Relaxed structures from a DFT study of Sn on S's site in free-standing monolayer PdS2 (pentagonal)

They can include metastable forms and reference structures, such as a clean host or a free molecule. Learned potentials proposed many of the starting structures, and made any amorphous part.

A slab (Pd24S47Sn, charge -1, net moment 1 μB), relaxed in r2SCAN+rVV10:
72
Lattice="16.2222 11.0517 0 -16.2222 11.0517 0 0 0 17" pbc="T T F"
S -8.151 9.499 7.227
S -2.725 9.512 7.188
S 2.694 9.529 7.238
S -11.896 12.262 7.247
S -6.514 12.291 7.154
S -6.554 6.716 7.296
S -1.142 6.708 7.28
S 4.286 6.752 7.26
S -1.131 12.324 7.273
S -8.111 15.086 7.258
S 2.643 3.958 7.369
S 4.28 12.313 7.37
S 8.086 15.008 7.431
S 8.154 9.522 7.524
S -2.718 15.141 7.518
S 2.656 15.085 7.481
S -2.715 3.906 7.56
S 9.729 6.795 7.554
S 4.192 17.845 7.586
S 9.732 12.225 7.683
Pd -5.992 8.894 7.848
Pd 4.843 3.375 7.9
Pd 2.138 6.147 7.912
Pd -0.586 8.892 7.851
Pd 4.823 8.904 7.945
S -13.657 9.546 7.907
Pd -8.649 11.668 7.851
Pd -3.276 11.663 7.865
Pd 2.123 11.664 7.937
Pd -5.99 14.417 7.937
Pd -8.695 6.136 8.005
Pd -3.281 6.121 7.986
Pd 7.538 6.155 8.004
S -1.196 17.917 7.999
S -1.2 1.122 8.127
Pd 7.527 11.662 8.135
Pd -0.585 14.427 8.108
Pd 4.814 14.447 8.084
Pd -11.412 8.931 8.16
Pd 10.221 14.427 8.165
Pd -0.58 3.365 8.271
Pd 2.103 17.178 8.339
Pd 10.226 8.904 8.413
Pd -3.325 17.182 8.448
S -3.839 8.307 8.497
S 1.564 8.305 8.514
S -0.037 11.035 8.514
S -5.434 11.052 8.456
Pd -13.916 11.76 8.46
S -9.222 13.824 8.506
S 5.375 5.523 8.564
S 0.004 5.565 8.618
S -9.214 8.313 8.595
S -10.769 11.12 8.583
S -3.862 13.772 8.621
S -5.438 5.569 8.656
S 6.935 8.279 8.695
S 5.35 11.044 8.655
S 1.565 13.772 8.694
S 6.954 13.821 8.734
Pd 12.879 11.654 8.826
S -5.524 16.493 8.824
S 5.407 16.59 8.752
S -3.89 2.826 8.925
S 1.636 2.87 8.875
S -0.027 16.485 8.985
S 10.644 11.073 9.184
S 1.674 19.257 9.283
Pd -0.591 19.791 9.272
S -4.094 19.125 9.456
S 13.564 9.606 9.71
Sn -15.973 11.118 9.846

A slab (Pd24S47Sn, charge -1, net moment 1 μB), relaxed in HSE06:
72
Lattice="16.2796 11.0471 0 -16.2796 11.0471 0 0 0 17" pbc="T T F"
S -2.73 9.51 7.204
S 2.708 9.521 7.236
S -6.545 12.292 7.195
S -6.582 6.727 7.296
S -1.148 6.712 7.301
S 4.294 6.746 7.294
S -8.17 9.505 7.255
S -11.933 12.274 7.302
S -1.145 12.313 7.266
S 4.288 12.308 7.337
S -8.137 15.081 7.31
S 2.66 3.959 7.432
S 8.121 15.013 7.398
S 2.674 15.084 7.443
S 8.186 9.52 7.519
S -2.724 15.125 7.512
S -2.718 3.917 7.558
S 9.75 6.794 7.562
S 4.207 17.848 7.578
S 9.756 12.225 7.657
Pd -0.588 8.896 7.846
Pd 4.865 3.383 7.944
Pd 2.145 6.151 7.933
Pd -6.012 8.899 7.852
Pd 4.839 8.906 7.931
S -13.68 9.548 7.914
Pd -8.678 11.67 7.879
Pd -3.287 11.662 7.864
Pd 2.134 11.664 7.898
Pd -8.725 6.14 7.976
Pd -3.293 6.125 7.976
Pd 7.564 6.161 8.019
Pd -6.01 14.418 7.953
Pd 4.831 14.447 8.03
S -1.201 17.883 7.957
S -1.218 1.15 8.136
Pd 7.553 11.665 8.093
Pd -0.585 14.419 8.071
Pd 10.254 14.43 8.123
Pd -11.446 8.934 8.163
Pd -0.59 3.38 8.281
Pd 2.113 17.174 8.297
Pd 10.26 8.907 8.389
Pd -3.332 17.173 8.409
S -3.859 8.308 8.48
S 1.563 8.315 8.492
S -0.024 11.041 8.476
S -5.441 11.053 8.454
Pd -13.966 11.764 8.474
S -9.259 13.823 8.53
S 5.403 5.538 8.579
S -5.454 5.569 8.613
S 0.007 5.579 8.616
S -9.25 8.309 8.578
S -10.794 11.117 8.597
S 5.376 11.054 8.599
S -3.876 13.773 8.602
S 1.57 13.775 8.627
S 6.954 8.293 8.669
S 6.971 13.825 8.664
S 5.431 16.584 8.697
Pd 12.918 11.664 8.792
S -5.525 16.503 8.801
S -3.92 2.837 8.876
S 1.618 2.874 8.896
S -0.017 16.475 8.927
S 10.687 11.078 9.134
S 1.67 19.249 9.232
Pd -0.596 19.776 9.207
S -4.097 19.131 9.39
S 13.612 9.603 9.629
Sn -16.04 11.091 9.805

A slab (Pd24S47Sn, charge -2), relaxed in r2SCAN+rVV10:
72
Lattice="16.2222 11.0517 0 -16.2222 11.0517 0 0 0 17" pbc="T T F"
S -11.844 12.309 7.442
S 4.281 6.754 7.536
S 9.687 6.751 7.498
S 2.677 9.517 7.529
S 8.087 9.537 7.524
S -1.136 12.243 7.522
S -6.511 12.283 7.511
S -2.727 15.009 7.524
S -8.123 15.054 7.514
S -1.143 17.698 7.456
S -1.145 1.262 7.601
S -2.749 4.019 7.559
S 2.664 3.986 7.571
S -6.55 6.764 7.589
S -1.134 6.759 7.572
S -8.135 9.512 7.578
S -2.736 9.506 7.574
S 13.613 9.577 7.641
S 4.268 12.294 7.553
S 9.681 12.284 7.58
S 2.672 15.049 7.571
S 8.074 15.054 7.571
S 4.215 17.857 7.692
S -13.607 9.548 7.819
Pd 10.243 8.905 8.142
Pd -3.29 17.158 8.125
Pd -0.607 3.424 8.215
Pd 4.852 3.396 8.167
Pd -8.701 6.152 8.234
Pd -3.286 6.156 8.234
Pd 2.136 6.151 8.192
Pd 7.539 6.155 8.163
Pd -5.986 8.915 8.226
Pd -0.58 8.905 8.205
Pd 4.827 8.909 8.175
Pd -8.655 11.677 8.187
Pd -3.283 11.657 8.199
Pd 2.123 11.665 8.188
Pd 7.526 11.679 8.2
Pd 12.924 11.699 8.248
Pd -5.98 14.437 8.171
Pd -0.578 14.388 8.191
Pd 4.821 14.44 8.218
Pd 10.226 14.44 8.221
Pd -11.408 8.944 8.315
Pd 2.087 17.18 8.299
Pd -13.993 11.728 8.383
Pd -0.587 19.828 8.389
S 5.394 5.548 8.839
S 1.574 8.299 8.833
S 6.98 8.302 8.81
S -10.811 11.13 8.814
S -5.433 11.073 8.843
S -0.024 11.051 8.838
S 5.378 11.059 8.835
S -9.227 13.84 8.819
S -3.841 13.814 8.838
S 1.57 13.806 8.849
S -0.093 16.535 8.832
S -5.442 16.593 8.82
S -3.832 19.332 8.766
S -3.847 2.798 8.863
S 1.53 2.781 8.903
S -5.433 5.535 8.871
S -0.007 5.55 8.866
S -9.233 8.308 8.895
S -3.84 8.308 8.894
S 10.789 11.037 8.861
S 6.97 13.827 8.862
S 5.378 16.587 8.896
S 1.549 19.299 9.069
Sn 16.159 11.074 9.558

A slab (Pd24S47Sn, charge -2), relaxed in HSE06:
72
Lattice="16.2796 11.0471 0 -16.2796 11.0471 0 0 0 17" pbc="T T F"
S -11.887 12.307 7.407
S -1.145 6.75 7.524
S 4.293 6.748 7.499
S 9.721 6.752 7.511
S -8.157 9.505 7.535
S -2.737 9.505 7.511
S 2.697 9.514 7.48
S 8.129 9.532 7.528
S -1.146 12.249 7.483
S -6.54 12.282 7.469
S 4.28 12.292 7.529
S -2.722 15.019 7.532
S -8.141 15.053 7.493
S -1.161 17.691 7.494
S -2.758 4.005 7.558
S 2.672 3.974 7.554
S -6.582 6.758 7.551
S 9.711 12.273 7.599
S 2.692 15.044 7.562
S 8.108 15.044 7.556
S -1.17 1.25 7.671
S 13.667 9.583 7.725
S 4.224 17.848 7.691
S -13.64 9.531 7.827
Pd 4.868 3.393 8.12
Pd 2.144 6.146 8.135
Pd 7.566 6.155 8.132
Pd -0.584 8.901 8.126
Pd 4.842 8.905 8.122
Pd -8.684 11.671 8.127
Pd -3.291 11.654 8.134
Pd 2.133 11.66 8.13
Pd -6 14.431 8.133
Pd -3.304 17.156 8.146
Pd -0.615 3.419 8.202
Pd -8.73 6.15 8.193
Pd -3.297 6.153 8.177
Pd -6.006 8.912 8.158
Pd 10.279 8.903 8.156
Pd 7.551 11.674 8.179
Pd -0.575 14.385 8.166
Pd 4.84 14.436 8.189
Pd 10.258 14.438 8.201
Pd -11.443 8.941 8.287
Pd 12.959 11.702 8.29
Pd 2.098 17.171 8.293
Pd -14.039 11.72 8.353
Pd -0.575 19.819 8.428
S 1.569 8.299 8.743
S -0.016 11.044 8.749
S -10.834 11.131 8.749
S -9.267 13.831 8.747
S -5.444 5.543 8.807
S 5.418 5.548 8.776
S 0.003 5.559 8.793
S -9.263 8.308 8.83
S -3.858 8.311 8.798
S 6.988 8.299 8.762
S -5.441 11.068 8.757
S 5.398 11.053 8.777
S -3.862 13.802 8.78
S 1.574 13.793 8.795
S 6.987 13.823 8.817
S -0.079 16.52 8.819
S -5.463 16.579 8.796
S -3.86 19.327 8.79
S -3.879 2.817 8.85
S 1.526 2.783 8.859
S 10.815 11.037 8.868
S 5.409 16.582 8.853
S 1.574 19.285 9.061
Sn -0.016 0.015 9.593

A slab (Pd24S47Sn, charge +2), relaxed in HSE06:
72
Lattice="16.2796 11.0471 0 -16.2796 11.0471 0 0 0 17" pbc="T T F"
S 13.432 9.492 7.157
S -6.571 6.746 7.331
S -1.127 6.71 7.346
S -8.164 9.533 7.337
S -2.708 9.498 7.299
S -13.62 9.622 7.262
S -1.133 12.275 7.32
S -2.746 15.017 7.301
S -1.136 17.779 7.268
S 4.278 17.822 7.285
S -2.644 3.892 7.417
S 2.734 4.033 7.403
S 4.288 6.778 7.429
S 9.703 6.769 7.39
S 2.71 9.525 7.389
S 8.112 9.513 7.393
S -12.023 12.303 7.438
S -6.585 12.277 7.356
S 4.292 12.297 7.357
S 9.726 12.312 7.354
S -8.172 15.043 7.39
S 8.155 15.047 7.375
S 2.698 15.072 7.352
Pd -0.644 19.997 7.683
Pd -3.28 6.105 7.946
Pd -11.467 8.934 7.933
Pd -6.006 8.899 7.947
Pd -3.287 11.654 7.941
Pd -0.586 14.439 7.946
Pd -3.287 17.177 7.929
Pd 2.122 17.239 7.928
S -0.346 0.371 7.984
Pd 4.862 3.404 8.047
Pd -8.726 6.159 7.962
Pd 2.142 6.165 8.039
Pd 7.563 6.155 8.037
Pd -0.566 8.892 7.976
Pd 4.856 8.932 8.041
Pd 10.272 8.923 8.002
Pd 13.007 11.642 7.963
Pd -8.732 11.677 8.007
Pd 2.139 11.684 7.986
Pd 7.575 11.678 8.004
Pd -14.211 11.781 7.95
Pd -6.012 14.426 7.983
Pd 10.3 14.443 8.031
Pd 4.849 14.459 7.975
Pd -0.487 3.359 8.103
S 1.481 19.437 8.435
S -3.844 8.27 8.541
S -3.854 19.328 8.535
S -0.025 5.518 8.646
S -5.441 5.561 8.623
S -9.317 8.311 8.568
S -5.435 11.048 8.589
S -0.018 11.059 8.592
S 5.42 11.096 8.635
S 10.852 11.093 8.588
S -3.856 13.805 8.582
S 1.561 13.845 8.601
S 7 13.839 8.621
S -5.421 16.577 8.607
S -0.013 16.609 8.565
S 5.392 16.623 8.579
S -3.804 2.752 8.694
S 1.664 2.849 8.726
S 5.423 5.553 8.68
S 1.578 8.324 8.664
S 7.002 8.311 8.678
S -10.886 11.053 8.65
S -9.271 13.827 8.675
Sn 14.627 10.363 9.843

A slab (Pd24S47Sn, charge +1, net moment 1 μB), relaxed in HSE06:
72
Lattice="16.2796 11.0471 0 -16.2796 11.0471 0 0 0 17" pbc="T T F"
S -1.427 1.523 7.316
S 13.513 9.463 7.902
S -2.812 4.125 7.968
S 2.767 4.027 8.067
S -1.14 17.56 8.062
S 9.699 6.747 8.207
S -1.179 6.814 8.188
S 4.298 6.779 8.222
S 8.102 9.523 8.214
S -11.825 12.292 8.19
S 9.674 12.296 8.152
S -6.595 6.78 8.321
S -13.574 9.512 8.288
S 2.697 9.525 8.297
S 4.278 12.279 8.338
S -2.753 14.937 8.306
S -8.131 15.035 8.285
S 8.088 15.061 8.303
Pd -0.639 3.462 8.417
S -8.149 9.527 8.373
S -2.747 9.526 8.384
Pd 12.95 11.698 8.425
S -1.146 12.223 8.378
S -6.533 12.267 8.387
S 2.694 15.016 8.366
S 4.284 17.787 8.365
Sn -0.126 0.089 8.639
Pd -0.68 19.76 8.633
Pd 4.894 3.403 8.835
Pd 2.135 6.143 8.768
Pd -3.319 6.18 8.85
Pd 10.276 8.914 8.753
Pd -13.998 11.745 8.817
Pd 10.264 14.444 8.796
Pd -3.295 17.129 8.768
Pd 7.562 6.15 8.872
Pd -0.579 8.902 8.944
Pd 4.852 8.914 8.903
Pd 7.561 11.669 8.885
Pd 2.12 17.175 8.944
Pd -8.731 6.156 8.981
Pd -11.433 8.9 8.957
Pd -6.008 8.908 9.013
Pd -8.686 11.684 9
Pd 2.135 11.655 8.986
Pd -5.999 14.433 8.971
Pd -0.584 14.372 8.972
Pd 4.846 14.423 8.987
Pd -3.296 11.655 9.05
S -3.823 2.775 9.198
S 1.512 2.817 9.211
S -0.037 5.494 9.319
S 10.898 11.076 9.323
S -3.832 19.348 9.257
S -5.443 5.519 9.509
S 5.401 5.554 9.492
S 1.576 8.257 9.513
S 7.011 8.303 9.502
S -10.848 11.071 9.528
S -0.046 16.543 9.491
S -5.433 16.618 9.487
S 1.465 19.336 9.455
S -9.291 8.309 9.625
S -3.858 8.285 9.634
S -0.005 11.027 9.642
S 5.426 11.053 9.568
S 1.566 13.802 9.634
S 7.009 13.811 9.573
S -9.261 13.862 9.572
S 5.408 16.575 9.631
S -5.444 11.052 9.684
S -3.864 13.819 9.654

A slab (Pd24S47Sn, charge +1, net moment 1 μB), relaxed in HSE06:
72
Lattice="16.2796 11.0471 0 -16.2796 11.0471 0 0 0 17" pbc="T T F"
S -13.545 9.564 7.178
S 4.297 17.788 7.309
S 2.758 4.016 7.381
S -6.571 6.721 7.416
S -1.138 6.693 7.391
S -8.145 9.511 7.378
S -2.714 9.494 7.373
S -11.922 12.289 7.359
S -6.559 12.278 7.418
S -1.139 12.277 7.417
S -2.75 15.04 7.438
S 2.695 15.039 7.412
S -1.183 17.812 7.419
S -2.707 3.892 7.521
S 4.292 6.759 7.519
S 2.696 9.503 7.492
S 13.429 9.554 7.493
S 4.277 12.266 7.501
S -8.152 15.048 7.49
S 8.141 15 7.538
S 9.694 6.766 7.56
S 8.088 9.505 7.638
S 9.687 12.247 7.706
S -0.119 0.311 7.816
Pd -14.105 11.725 7.824
Pd -0.622 20.018 7.801
Pd -11.429 8.907 7.925
Pd 2.131 17.224 7.939
Pd -3.28 6.101 8.024
Pd -6.001 8.885 8.009
Pd -0.578 8.869 8.044
Pd -3.286 11.649 8.027
Pd -8.703 11.656 8.043
Pd -0.588 14.442 8.044
Pd -0.516 3.307 8.067
Pd 4.882 3.38 8.058
Pd -8.724 6.134 8.052
Pd 2.138 6.124 8.068
Pd 2.117 11.663 8.088
Pd -6.003 14.419 8.094
Pd 4.831 14.439 8.089
Pd -3.308 17.187 8.115
Pd 7.549 6.137 8.179
Pd 4.825 8.903 8.185
Pd 7.511 11.665 8.24
Pd 12.835 11.686 8.243
Pd 10.276 14.427 8.241
Pd 10.222 8.897 8.289
S 1.539 19.432 8.401
S 1.664 2.768 8.623
S -0.025 5.453 8.641
S -9.3 8.296 8.618
S -3.846 8.267 8.62
S -10.859 11.034 8.631
S 0.006 16.615 8.634
S 5.383 16.612 8.649
S -5.435 5.559 8.72
S 1.555 8.274 8.732
S -5.432 11.033 8.653
S -0.037 11.036 8.679
S -9.268 13.797 8.725
S -3.851 13.793 8.693
S 1.556 13.835 8.682
S 5.4 5.514 8.774
S 5.352 11.066 8.823
S 6.959 13.838 8.804
S -5.44 16.559 8.77
S -3.87 19.32 8.802
S -3.817 2.825 8.919
S 6.954 8.272 8.867
S 10.677 11.029 9.056
Sn 14.777 10.804 9.822

A slab (Pd24S47Sn, charge +2), relaxed in HSE06:
72
Lattice="16.2796 11.0471 0 -16.2796 11.0471 0 0 0 17" pbc="T T F"
S -1.468 1.577 7.219
S 13.519 9.478 7.841
S -2.824 4.148 7.983
S 2.762 4.026 8.067
S 9.668 12.31 8.144
S -1.114 17.547 8.069
S -1.18 6.82 8.25
S 9.697 6.756 8.193
S 8.095 9.531 8.218
S -11.832 12.294 8.213
S 4.294 6.784 8.252
S -13.57 9.493 8.257
S -2.754 14.932 8.344
S -8.133 15.032 8.308
S 8.084 15.075 8.343
Pd -0.648 3.464 8.399
S -6.592 6.796 8.386
S -8.145 9.534 8.433
S 2.689 9.524 8.362
Pd 12.943 11.713 8.365
S 4.273 12.279 8.411
S 2.695 15.007 8.435
S 4.294 17.78 8.398
Sn -0.155 0.12 8.485
S -2.748 9.532 8.492
S -1.145 12.217 8.458
S -6.523 12.269 8.467
Pd -0.669 19.764 8.572
Pd 10.281 8.924 8.724
Pd 4.889 3.404 8.849
Pd 2.132 6.137 8.798
Pd -14.014 11.729 8.78
Pd 10.262 14.45 8.812
Pd -3.283 17.137 8.759
Pd 7.564 6.15 8.88
Pd -3.319 6.185 8.911
Pd 4.853 8.914 8.939
Pd 7.565 11.674 8.91
Pd -8.732 6.164 9.034
Pd -11.434 8.896 8.966
Pd -0.576 8.902 9.025
Pd -5.998 14.443 9.013
Pd -0.585 14.375 9.031
Pd 4.85 14.421 9.044
Pd 2.123 17.175 8.97
Pd -6.008 8.917 9.097
Pd -8.691 11.692 9.051
Pd -3.297 11.662 9.139
Pd 2.13 11.655 9.06
S -3.823 2.773 9.186
S 1.509 2.8 9.192
S -3.816 19.366 9.199
S -0.038 5.476 9.346
S 10.906 11.086 9.295
S 1.458 19.34 9.425
S 5.399 5.55 9.5
S 7.021 8.305 9.513
S -10.862 11.064 9.534
S -0.04 16.55 9.525
S -5.424 16.641 9.463
S -5.446 5.517 9.556
S 1.582 8.243 9.573
S 5.435 11.046 9.607
S 7.02 13.814 9.611
S -9.267 13.874 9.604
S -9.297 8.319 9.677
S -3.859 8.281 9.72
S -0.008 11.029 9.733
S -3.862 13.836 9.702
S 1.567 13.804 9.71
S 5.408 16.576 9.671
S -5.449 11.063 9.781

A slab (Pd24S47Sn), relaxed in HSE06:
72
Lattice="16.2796 11.0471 0 -16.2796 11.0471 0 0 0 17" pbc="T T F"
S -1.443 1.531 7.245
S 13.469 9.46 7.76
S -2.824 4.139 7.936
S -1.194 17.509 7.934
S 2.806 4.07 7.997
S -13.516 9.531 8.027
S -11.737 12.323 8.025
S 9.663 12.291 8.131
S -1.18 6.83 8.22
S 8.093 9.517 8.245
S 4.291 17.788 8.234
Pd -0.64 3.471 8.309
S 9.698 6.725 8.258
S -6.586 6.784 8.339
S 4.32 6.787 8.28
Pd 12.946 11.693 8.347
S -8.118 15.033 8.348
S 2.694 14.998 8.32
S 8.092 15.061 8.285
S -8.124 9.525 8.379
S 2.702 9.522 8.367
Sn 16.245 11.061 8.396
S 4.276 12.267 8.362
S -2.751 14.92 8.369
Pd -0.699 19.746 8.367
S -2.742 9.526 8.473
Pd -13.954 11.76 8.518
S -1.151 12.215 8.473
S -6.515 12.273 8.451
Pd 10.275 8.906 8.741
Pd 4.908 3.412 8.808
Pd 2.149 6.146 8.773
Pd -11.424 8.909 8.828
Pd 10.265 14.435 8.775
Pd -3.312 17.117 8.757
Pd 2.118 17.183 8.787
Pd 7.565 6.147 8.937
Pd -3.317 6.176 8.869
Pd 7.56 11.672 8.898
S 1.509 2.784 9.006
Pd -8.735 6.158 8.95
Pd -0.573 8.9 9.018
Pd 4.859 8.918 8.968
Pd -8.677 11.671 9
Pd 2.139 11.657 9.037
Pd -0.572 14.373 8.998
Pd 4.846 14.426 8.954
Pd -6.001 8.902 9.062
Pd -3.297 11.65 9.148
Pd -5.99 14.436 9.053
S -3.817 2.762 9.153
S -3.818 19.354 9.177
S 1.459 19.367 9.167
S -0.021 5.465 9.279
S 10.913 11.067 9.273
S -10.859 11.082 9.444
S -0.048 16.571 9.396
S -5.442 5.5 9.511
S 5.385 16.595 9.548
S 5.405 5.545 9.554
S 1.581 8.241 9.569
S -9.314 8.306 9.583
S 7.019 8.304 9.556
S 5.433 11.065 9.61
S -9.279 13.837 9.593
S 1.583 13.823 9.638
S 7.007 13.822 9.56
S -5.431 16.626 9.569
S -3.857 8.266 9.7
S 0.01 11.023 9.723
S -3.857 13.821 9.744
S -5.45 11.045 9.755

A slab (Pd24S47Sn), relaxed in HSE06:
72
Lattice="16.2796 11.0471 0 -16.2796 11.0471 0 0 0 17" pbc="T T F"
S -1.136 1.296 7.427
S -2.759 4.055 7.438
S -6.58 6.769 7.519
S -1.152 6.784 7.535
S -13.57 9.417 7.48
S 9.714 12.267 7.53
S 2.697 14.996 7.542
S 8.11 15.029 7.511
S 4.294 17.76 7.523
S 2.677 3.967 7.553
S 4.273 6.731 7.563
S 9.717 6.745 7.585
S -8.165 9.518 7.566
S -2.739 9.529 7.593
S 2.7 9.493 7.563
S 8.146 9.495 7.567
S -12.082 12.246 7.591
S 4.283 12.249 7.554
S -6.595 12.275 7.618
S -1.153 12.26 7.605
S -8.166 15.022 7.593
S -2.725 15.016 7.609
S -1.117 17.728 7.556
S 13.698 9.559 7.671
Pd -14.253 11.561 8.001
Pd -0.624 3.44 8.068
Pd -3.308 6.171 8.147
Pd -11.42 8.88 8.135
Pd 12.993 11.712 8.129
Pd 10.265 14.436 8.122
Pd 4.805 3.35 8.206
Pd -8.72 6.132 8.155
Pd 2.114 6.125 8.188
Pd 7.558 6.129 8.206
Pd -6.018 8.912 8.198
Pd -0.585 8.911 8.204
Pd 4.853 8.884 8.189
Pd 10.309 8.906 8.18
Pd 2.136 11.644 8.202
Pd -8.758 11.664 8.209
Pd -3.307 11.668 8.24
Pd 7.571 11.651 8.172
Pd -6.018 14.425 8.239
Pd -0.572 14.401 8.237
Pd 4.852 14.402 8.172
Pd -3.27 17.174 8.2
Pd 2.15 17.151 8.182
Pd -0.434 19.915 8.213
S 1.474 2.684 8.681
S -3.854 2.821 8.708
S -5.453 5.538 8.762
S -0.044 5.549 8.794
S 5.4 5.507 8.815
S -9.283 8.277 8.811
S -3.871 8.303 8.839
S 1.565 8.277 8.817
S 7.005 8.284 8.826
S -10.922 11.022 8.811
S 5.422 11.037 8.809
S 10.858 11.068 8.798
S -9.316 13.808 8.843
S 1.588 13.794 8.834
S 7.006 13.807 8.789
S -5.43 16.584 8.846
S 0.005 16.551 8.835
S 5.419 16.557 8.796
S -3.811 19.345 8.811
S -0.011 11.048 8.858
S -5.461 11.052 8.867
S -3.869 13.818 8.875
S 1.684 19.316 8.865
Sn 15.573 11.103 9.573

A slab (Pd24S47Sn, charge -1, net moment 1 μB), relaxed in HSE06:
72
Lattice="16.2796 11.0471 0 -16.2796 11.0471 0 0 0 17" pbc="T T F"
S -1.212 1.303 7.612
S -11.883 12.295 7.629
S -1.15 17.664 7.636
S -2.761 4.03 7.658
S 2.699 3.997 7.693
S -6.592 6.761 7.73
S -1.158 6.769 7.684
S 4.291 6.759 7.676
S 9.708 6.75 7.66
S -8.163 9.51 7.729
S -2.742 9.51 7.714
S 2.694 9.521 7.68
S 8.112 9.532 7.678
S -1.149 12.242 7.693
S -6.545 12.275 7.674
S 4.275 12.294 7.723
S 9.696 12.281 7.718
S -8.146 15.048 7.669
S -2.729 14.999 7.704
S 8.099 15.05 7.733
S 13.613 9.536 7.781
S 2.686 15.046 7.765
S 4.233 17.84 7.87
S -13.635 9.553 8.011
Pd -0.613 3.434 8.271
Pd 4.875 3.398 8.306
Pd -3.307 6.16 8.334
Pd 2.141 6.156 8.295
Pd 7.562 6.154 8.3
Pd -0.586 8.906 8.324
Pd 4.842 8.911 8.311
Pd 10.264 8.904 8.289
Pd -8.685 11.672 8.334
Pd -3.297 11.654 8.343
Pd 2.13 11.663 8.337
Pd 7.548 11.675 8.34
Pd 12.956 11.692 8.324
Pd -6.005 14.43 8.314
Pd 10.256 14.44 8.336
Pd -3.307 17.148 8.287
Pd -8.735 6.153 8.383
Pd -6.013 8.91 8.353
Pd -0.581 14.379 8.354
Pd 4.836 14.437 8.384
Pd -11.446 8.932 8.481
Pd 2.101 17.174 8.47
Pd -14.008 11.758 8.57
Pd -0.636 19.786 8.55
S -3.869 2.799 8.927
S -0.011 5.556 8.929
S 5.415 5.553 8.95
S 1.567 8.298 8.936
S 6.992 8.302 8.934
S -9.262 13.838 8.943
S -5.461 16.585 8.943
S -3.88 19.319 8.91
S 1.536 2.837 8.994
S -5.45 5.537 8.971
S -9.273 8.309 9.021
S -3.864 8.305 8.99
S -0.018 11.044 8.964
S 10.824 11.046 8.968
S -10.826 11.116 8.972
S -5.447 11.064 8.966
S 5.401 11.057 8.967
S -3.868 13.806 8.974
S 1.565 13.796 9
S 6.988 13.821 8.996
S -0.074 16.517 8.991
S 5.407 16.582 9.049
S 1.532 19.287 9.211
Sn 16.222 11.072 9.388

A slab (Pd24S47Sn, charge +1, net moment 1 μB), relaxed in rev-vdW-DF2:
72
Lattice="16.3053 11.1023 0 -16.3053 11.1023 0 0 0 17" pbc="T T F"
S -6.571 6.785 7.323
S 9.724 6.78 7.325
S -13.685 9.585 7.301
S -8.189 9.573 7.335
S 8.146 9.561 7.323
S 13.637 9.558 7.322
S 4.3 12.34 7.342
S 9.76 12.348 7.304
S 8.16 15.117 7.325
S -1.123 17.775 7.316
S 4.273 17.885 7.304
S -2.658 3.996 7.405
S 2.691 4.05 7.443
S -1.124 6.797 7.387
S 4.287 6.799 7.389
S -2.735 9.561 7.359
S 2.705 9.568 7.377
S -6.606 12.328 7.381
S -1.145 12.319 7.375
S -8.194 15.101 7.367
S -2.747 15.059 7.358
S 2.69 15.114 7.367
S -12.109 12.347 7.456
S -0.81 1.175 7.633
Pd 10.317 8.944 7.945
Pd -11.491 8.956 7.945
Pd -14.308 11.787 7.92
Pd -0.534 19.973 7.945
Pd -8.735 6.174 7.963
Pd -3.288 6.167 8.008
Pd 7.575 6.171 8.006
Pd -6.03 8.942 7.998
Pd -0.579 8.958 8.039
Pd 4.871 8.958 8.021
Pd -8.776 11.725 8.02
Pd -3.312 11.709 8.029
Pd 2.147 11.726 8.025
Pd 7.602 11.725 7.977
Pd 13.092 11.708 8.013
Pd -6.035 14.487 8.02
Pd -0.581 14.47 8.04
Pd 4.861 14.503 7.986
Pd 10.319 14.498 7.988
Pd -3.289 17.231 7.963
Pd 2.138 17.275 8.032
Pd -0.523 3.443 8.148
Pd 4.831 3.397 8.068
Pd 2.136 6.203 8.088
S -5.453 5.559 8.648
S -9.333 8.328 8.611
S 5.444 11.121 8.649
S 10.897 11.105 8.591
S 7.027 13.887 8.628
S -5.45 16.654 8.632
S 5.414 16.67 8.621
S -3.845 19.405 8.583
S -3.823 2.775 8.667
S 5.427 5.563 8.682
S -3.87 8.322 8.653
S 7.035 8.34 8.656
S 1.582 8.366 8.716
S -10.94 11.08 8.682
S -5.474 11.092 8.684
S -0.014 11.112 8.696
S -9.306 13.88 8.699
S -3.881 13.864 8.689
S 1.584 13.878 8.691
S -0.018 16.629 8.683
S 1.595 19.468 8.682
S 1.61 2.808 8.764
S -0.028 5.617 8.763
Sn 15.198 10.82 9.699
